Relaxed structures from a DFT study of Os on Al's site in AlN (P63mc)

They can include metastable forms, forms that only their symmetry keeps from distorting, and reference structures, such as a clean host or a free molecule. Many lattices were held, and may come from another functional. Learned potentials proposed many of the starting structures, and made any amorphous part.

A supercell with the defect (79 Al, 80 N and 1 Os atoms, charge +1), relaxed in r2SCAN:
160
Lattice="-12.4285 0 0 6.2142 -5.3817 9.9579 -1.5536 13.4542 0" pbc="T T T"
Al -12.474 1.845 0.025
Al -9.276 1.844 0.025
Al -6.206 1.799 0.002
Al -3.115 1.801 0.001
Al -10.875 4.493 0.001
Al -7.758 4.496 0.007
Al -4.662 4.485 0.007
Al -1.562 4.497 0.002
Al -12.429 7.167 0.001
Al -9.311 7.163 0.006
Al -6.212 7.174 0.008
Al -3.117 7.164 0.007
Al -10.855 9.803 0.026
Al -1.574 9.803 0.025
Al -7.76 9.859 0.006
Al -4.668 9.86 0.006
Al -9.26 12.572 0.027
Al -6.214 12.559 0.003
Al -3.169 12.573 0.026
N -10.875 -0.897 1.836
N -7.761 -0.895 1.904
N -4.661 -0.896 1.9
N -1.56 -0.894 1.903
N -9.315 1.799 1.902
N -6.214 1.792 1.898
N -3.108 1.793 1.898
N -0.006 1.8 1.902
N -10.876 4.484 1.899
N -7.766 4.488 1.909
N -4.661 4.486 1.909
N -1.554 4.485 1.9
N -9.317 7.172 1.908
N -6.214 7.175 1.913
N -3.111 7.172 1.909
N -0.001 7.175 1.899
N -10.873 9.858 1.904
N -7.765 9.865 1.908
N -4.664 9.865 1.908
N -1.556 9.858 1.903
Al -10.876 0.903 2.469
Al -7.763 0.9 2.499
Al -4.66 0.898 2.493
Al -1.558 0.901 2.499
Al -9.323 3.595 2.496
Al -6.213 3.585 2.491
Al -3.106 3.587 2.491
Al -0.001 3.596 2.497
Al -10.876 6.277 2.49
Al -7.764 6.279 2.504
Al -4.664 6.277 2.503
Al -1.554 6.277 2.491
Al -9.317 8.965 2.496
Al -6.214 8.965 2.502
Al -3.112 8.965 2.496
Al -0.001 8.964 2.499
Al -10.87 11.657 2.471
Al -7.762 11.659 2.497
Al -4.666 11.659 2.497
Al -1.558 11.657 2.471
N -9.328 -1.789 4.37
N -6.214 -1.79 4.391
N -3.106 -1.79 4.391
N 0.007 -1.789 4.37
N -7.768 0.899 4.391
N -4.66 0.898 4.391
N -1.552 0.898 4.39
N 1.553 0.89 4.369
N -9.325 3.586 4.39
N -6.214 3.583 4.389
N -3.103 3.586 4.389
N 0.001 3.588 4.392
N -7.763 6.281 4.419
N -4.665 6.281 4.419
N -1.551 6.277 4.389
N 1.552 6.277 4.388
N -9.325 8.973 4.39
N -6.214 8.965 4.418
N -3.104 8.973 4.39
N 0 8.97 4.392
Al -7.773 -0.894 4.975
Al -4.66 -0.894 4.982
Al -1.548 -0.894 4.975
Al 1.553 -0.895 4.979
Al -9.326 1.79 4.975
Al -6.213 1.79 4.982
Al -3.105 1.792 4.981
Al 0.002 1.792 4.976
Al -7.769 4.47 4.974
Al -4.658 4.47 4.973
Al -1.552 4.483 4.981
Al 1.552 4.484 4.981
Al -9.333 7.181 4.973
Al -6.214 7.175 5
Al -3.095 7.181 4.973
Al 0 7.175 4.978
Al -7.778 9.875 4.974
Al -4.651 9.875 4.975
Al -1.549 9.872 4.976
Al 1.55 9.872 4.975
N -6.228 -3.577 6.87
N -3.093 -3.577 6.871
N 0.002 -3.583 6.877
N 3.105 -3.583 6.876
N -7.775 -0.895 6.874
N -4.66 -0.898 6.881
N -1.546 -0.896 6.874
N 1.552 -0.897 6.876
N -6.215 1.789 6.882
N -3.104 1.787 6.879
N 0.003 1.793 6.875
N 3.101 1.788 6.874
N -7.771 4.466 6.871
N -4.658 4.465 6.871
N -1.553 4.483 6.881
N 1.553 4.485 6.881
N -9.337 7.183 6.87
N -3.092 7.182 6.87
N 0 7.178 6.877
N -6.214 7.175 6.986
Al -7.818 6.249 7.418
Al -4.612 6.249 7.418
Al -6.214 9.028 7.419
Al -6.221 -1.781 7.463
Al -3.099 -1.781 7.465
Al 0.002 -1.791 7.47
Al 3.104 -1.79 7.469
Al -7.773 0.897 7.466
Al -4.659 0.897 7.469
Al -1.548 0.896 7.467
Al 1.551 0.894 7.471
Al -6.215 3.579 7.465
Al -3.099 3.575 7.467
Al 0.001 3.583 7.469
Al 3.098 3.575 7.465
Al -1.544 6.276 7.465
Al 1.543 6.277 7.465
Al -3.1 8.974 7.463
Al 0 8.972 7.464
Al 3.1 8.975 7.463
N -4.661 -4.349 9.332
N -7.883 6.213 9.33
N -4.547 6.212 9.332
N -1.555 -4.486 9.369
N 1.554 -4.486 9.366
N 4.662 -4.484 9.368
N -6.221 -1.773 9.363
N -3.099 -1.774 9.366
N 0.001 -1.793 9.372
N 3.106 -1.791 9.37
N -4.658 0.902 9.371
N -1.546 0.898 9.369
N 1.55 0.892 9.372
N 4.656 0.904 9.368
N -6.214 3.592 9.37
N -3.094 3.574 9.369
N 0.001 3.583 9.371
N 3.094 3.573 9.368
N -1.541 6.272 9.366
N 1.541 6.273 9.366
Os -6.215 7.176 9.686
